Relaxed structures: Ima2 Sr2In2O5(100) on Pnma Mg2SiO4(101)

2 cells of Sr2In2O5(100) on 1 of Mg2SiO4(101), with [010] along [010]; the film is strained by −1.9% and −4.0% in the plane and +3.2% along its normal. The learned potential PET-MAD placed the film on the substrate, for up to three pairs of terminations. DFT then relaxed up to 6 Å on each side of the interface, with the rest of the substrate held and the rest of the film rigid, and the same atoms of each slab alone.

The interface (24 In, 40 Mg, 140 O, 20 Si and 24 Sr atoms), relaxed in r2SCAN+rVV10:
248
Lattice="5.9408 0 0 0 11.1709 0 0 0 60.48" pbc="T T F"
Mg 2.534 1.664 7.141
Mg 3.251 6.967 7.122
O 3.185 3.461 7.198
O 0.024 3.227 7.272
O 4.549 8.262 7.317
O 1.623 7.895 7.722
Si 4.574 2.934 8.012
O 4.216 1.319 8.093
Mg 1.467 4.225 8.107
O 1.429 0.592 8.234
Mg 1.494 9.774 8.313
O 2.752 5.825 8.606
O 0.207 5.769 8.694
Si 4.504 8.799 8.808
Si 1.417 6.791 8.928
O 3.22 9.748 9.203
O 5.766 9.727 9.258
O 1.53 2.997 9.643
O 4.5 3.529 9.576
Si 1.438 1.347 9.673
Mg 4.413 0.203 9.81
Mg 4.482 5.638 9.817
O 4.452 7.685 10.043
O 1.478 7.472 10.407
O 2.729 1.023 10.627
O 0.123 1.092 10.594
Mg 3.014 3.098 11.019
Mg 5.939 3.15 11.028
Mg 2.986 8.727 11.06
Mg 5.919 8.719 11.086
O 3.169 5.181 11.524
O 5.756 5.186 11.551
O 4.45 10.006 11.683
O 1.484 9.77 12.028
Mg 1.492 6.163 12.18
Mg 1.485 0.614 12.28
O 1.485 2.756 12.447
O 4.456 3.189 12.482
Si 4.456 4.847 12.485
O 0.187 7.77 12.942
O 2.784 7.77 12.942
Si 4.456 10.727 13.114
Si 1.485 8.71 13.292
O 3.157 0.497 13.463
O 5.754 0.497 13.463
Si 1.485 3.419 13.921
O 1.485 5.077 13.923
O 4.456 5.51 13.958
Mg 4.456 7.653 14.125
Mg 4.456 2.102 14.199
O 4.456 9.668 14.389
O 1.485 9.418 14.744
O 0.187 3.086 14.867
O 2.784 3.086 14.867
Mg 0 5.139 15.348
Mg 2.97 5.139 15.348
Mg 0 10.724 15.348
Mg 2.97 10.724 15.348
O 3.157 7.191 15.83
O 5.754 7.191 15.83
O 4.456 0.859 15.953
O 1.485 0.609 16.308
Mg 1.485 8.175 16.498
Mg 1.485 2.624 16.572
O 1.485 4.767 16.739
O 4.456 5.2 16.773
Si 4.456 6.858 16.776
O 0.187 9.781 17.234
O 2.784 9.781 17.234
Si 4.456 1.567 17.405
Si 1.485 10.721 17.583
O 3.157 2.507 17.755
O 5.754 2.507 17.755
Si 1.485 5.43 18.212
O 1.485 7.088 18.215
O 4.456 7.521 18.25
Mg 4.456 9.664 18.417
Mg 4.456 4.113 18.491
O 4.456 0.508 18.681
O 1.485 0.258 19.036
O 0.187 5.097 19.158
O 2.784 5.097 19.158
Mg 0 1.564 19.64
Mg 2.97 1.564 19.64
Mg 0 7.149 19.64
Mg 2.97 7.149 19.64
O 3.157 9.202 20.122
O 5.754 9.202 20.122
O 4.456 2.87 20.244
O 1.485 2.62 20.599
Mg 1.485 10.186 20.789
Mg 1.485 4.635 20.863
O 1.485 6.778 21.03
O 4.456 7.211 21.065
Si 4.456 8.869 21.068
O 0.187 0.621 21.526
O 2.784 0.621 21.526
Si 4.456 3.578 21.697
Si 1.485 1.561 21.875
O 3.157 4.518 22.046
O 5.754 4.518 22.046
Si 1.485 7.441 22.504
O 1.485 9.099 22.507
O 4.451 9.509 22.542
Mg 4.457 0.487 22.684
Mg 4.444 6.126 22.806
O 4.452 2.518 22.971
O 1.494 2.279 23.322
O 0.198 7.109 23.466
O 2.759 7.105 23.476
Mg 5.923 3.567 23.943
Mg 0.027 9.156 23.939
Mg 2.97 3.569 23.957
Mg 2.958 9.149 23.98
O 5.79 11.164 24.32
O 3.185 0.016 24.373
O 4.424 4.88 24.565
Mg 1.494 0.972 25.02
O 1.472 4.592 25.012
Mg 1.431 6.607 25.119
O 4.481 9.182 25.333
Si 4.504 10.841 25.288
O 1.496 8.977 25.504
O 0.175 2.539 25.745
O 2.744 2.544 25.864
Si 4.435 5.524 26.07
Si 1.432 3.476 26.216
O 3.1 6.523 26.281
O 5.742 6.498 26.301
O 4.595 0.348 26.696
O 1.583 0.168 26.935
Mg 4.492 2.365 26.902
Mg 4.758 8.091 27.022
Si 1.493 9.699 26.994
O 4.474 4.371 27.202
O 1.365 3.707 27.833
O 0.151 9.309 27.828
O 2.792 9.163 27.901
In 2.389 7.008 28.243
In 1.98 1.675 28.381
Mg 4.668 10.711 28.473
O 3.974 1.596 28.711
Mg 5.439 5.245 28.701
O 4.344 6.939 28.688
O 1.044 6.365 29.523
O 1.344 1.598 30.313
O 5.053 10.33 30.344
O 5.18 4.365 30.41
Sr 1.791 4.321 30.709
Sr 1.673 10.23 30.706
Sr 4.859 1.843 30.871
Sr 5.019 7.452 30.854
O 3.091 5.825 32.218
O 3.071 0.218 32.381
O 3.429 8.607 32.361
O 3.355 3.074 32.468
In 4.789 4.606 32.493
O 0.551 8.928 32.517
In 4.764 10.2 32.486
In 1.765 1.76 32.661
In 1.837 7.338 32.748
O 0.452 3.317 32.868
O 0.126 6.19 32.913
O 0.152 0.505 32.996
Sr 1.923 10.254 34.348
Sr 4.648 1.908 34.407
Sr 1.952 4.582 34.353
Sr 4.649 7.489 34.423
O 2.241 1.635 34.873
O 4.35 4.418 34.875
O 2.241 7.22 34.873
O 4.35 10.004 34.875
O 5.432 1.326 36.712
In 1.478 2.019 36.711
O 1.158 4.114 36.712
In 5.112 4.818 36.712
O 5.432 6.912 36.712
In 1.478 7.604 36.711
O 1.158 9.699 36.712
In 5.112 10.403 36.712
O 2.244 1.629 38.548
O 4.349 4.416 38.547
O 2.244 7.215 38.548
O 4.349 10.001 38.547
Sr 4.66 1.855 39.042
Sr 1.934 4.632 39.038
Sr 4.66 7.44 39.042
Sr 1.934 10.217 39.038
O 0.31 0.423 40.53
O 0.362 3.22 40.534
O 0.31 6.009 40.53
O 0.362 8.805 40.534
In 1.818 1.798 40.801
In 4.788 4.592 40.8
In 1.818 7.384 40.801
In 4.788 10.178 40.8
O 3.328 0.424 41.069
O 3.285 3.211 41.069
O 3.328 6.009 41.069
O 3.285 8.796 41.069
Sr 4.905 1.838 42.564
Sr 1.692 4.642 42.561
Sr 4.905 7.424 42.564
Sr 1.692 10.227 42.561
O 1.38 1.625 43.054
O 5.212 4.428 43.052
O 1.38 7.211 43.054
O 5.212 10.013 43.052
O 4.128 1.321 44.891
In 2.141 2.025 44.891
O 2.462 4.119 44.891
In 4.449 4.812 44.891
O 4.128 6.906 44.891
In 2.141 7.61 44.891
O 2.462 9.704 44.891
In 4.449 10.397 44.891
O 1.379 1.623 46.726
O 5.215 4.422 46.727
O 1.379 7.209 46.726
O 5.215 10.008 46.727
Sr 4.904 1.839 47.217
Sr 1.69 4.647 47.221
Sr 4.904 7.425 47.217
Sr 1.69 10.233 47.221
O 3.261 3.237 48.611
O 3.261 8.822 48.611
O 3.342 0.415 48.685
O 3.342 6 48.685
In 1.852 1.792 48.901
In 1.852 7.377 48.901
In 4.81 4.58 49.075
In 4.81 10.165 49.075
O 0.386 3.172 49.224
O 0.386 8.758 49.224
O 0.403 0.387 49.258
O 0.403 5.972 49.258
Sr 2.036 4.575 50.651
Sr 2.036 10.16 50.651
Sr 4.765 1.853 50.969
Sr 4.765 7.439 50.969
O 4.369 4.428 51.123
O 4.369 10.013 51.123
O 2.303 1.754 51.285
O 2.303 7.339 51.285
In 1.483 1.777 53.095
In 1.483 7.362 53.095
O 5.531 1.736 53.366
O 5.531 7.322 53.366

The strained slab of Ima2 Sr2In2O5(100) alone (24 In, 60 O and 24 Sr atoms), relaxed in r2SCAN+rVV10:
108
Lattice="5.9408 0 0 0 11.1709 0 0 0 38.4" pbc="T T F"
O 4.209 1.643 6.498
O 4.259 7.296 6.478
In 2.41 1.785 6.995
In 2.468 7.403 6.995
O 1.34 1.886 8.594
O 1.388 7.531 8.583
O 5.204 4.769 8.845
O 5.183 10.249 8.889
Sr 4.897 1.561 9.098
Sr 4.95 7.269 9.094
Sr 1.584 4.492 9.324
Sr 1.588 10.077 9.345
O 3.48 2.937 10.707
O 3.042 0.183 10.814
O 3.015 5.744 10.826
O 3.476 8.522 10.763
In 4.755 4.577 10.894
In 4.758 10.148 10.964
In 1.817 1.792 11.171
In 1.817 7.365 11.18
O 0.133 0.592 11.269
O 0.538 3.389 11.312
O 0.119 6.185 11.267
O 0.546 8.967 11.326
Sr 4.687 1.915 12.813
Sr 4.681 7.47 12.823
Sr 1.944 4.679 12.882
Sr 1.947 10.266 12.882
O 2.244 1.641 13.329
O 4.353 4.424 13.331
O 2.244 7.226 13.329
O 4.353 10.01 13.331
O 5.435 1.332 15.168
In 1.481 2.025 15.168
O 1.161 4.12 15.168
In 5.115 4.824 15.168
O 5.435 6.918 15.168
In 1.481 7.61 15.168
O 1.161 9.705 15.168
In 5.115 10.409 15.168
O 2.247 1.635 17.004
O 4.352 4.422 17.003
O 2.247 7.221 17.004
O 4.352 10.007 17.003
Sr 4.663 1.861 17.498
Sr 1.937 4.638 17.494
Sr 4.663 7.446 17.498
Sr 1.937 10.223 17.494
O 0.313 0.429 18.986
O 0.365 3.226 18.99
O 0.313 6.015 18.986
O 0.365 8.811 18.99
In 1.821 1.804 19.257
In 4.791 4.598 19.256
In 1.821 7.39 19.257
In 4.791 10.184 19.256
O 3.331 0.43 19.526
O 3.288 3.217 19.525
O 3.331 6.015 19.526
O 3.288 8.802 19.525
Sr 4.908 1.844 21.02
Sr 1.695 4.648 21.017
Sr 4.908 7.43 21.02
Sr 1.695 10.233 21.017
O 1.383 1.631 21.51
O 5.215 4.434 21.508
O 1.383 7.217 21.51
O 5.215 10.019 21.508
O 4.131 1.327 23.347
In 2.144 2.031 23.347
O 2.465 4.125 23.347
In 4.452 4.818 23.347
O 4.131 6.912 23.347
In 2.144 7.616 23.347
O 2.465 9.71 23.347
In 4.452 10.403 23.347
O 1.381 1.629 25.183
O 5.218 4.428 25.183
O 1.381 7.215 25.183
O 5.218 10.014 25.183
Sr 4.907 1.845 25.674
Sr 1.693 4.653 25.677
Sr 4.907 7.431 25.674
Sr 1.693 10.239 25.677
O 3.345 0.421 27.141
O 3.264 3.243 27.067
O 3.345 6.006 27.141
O 3.264 8.828 27.067
In 1.855 1.798 27.357
In 1.855 7.383 27.357
In 4.813 4.586 27.532
In 4.813 10.171 27.532
O 0.406 0.393 27.714
O 0.389 3.178 27.68
O 0.406 5.978 27.714
O 0.389 8.764 27.68
Sr 2.039 4.581 29.107
Sr 2.039 10.166 29.107
Sr 4.768 1.859 29.426
Sr 4.768 7.445 29.426
O 4.372 4.434 29.579
O 4.372 10.019 29.579
O 2.306 1.76 29.741
O 2.306 7.345 29.741
In 1.486 1.783 31.551
In 1.486 7.369 31.551
O 5.534 1.742 31.823
O 5.534 7.327 31.823
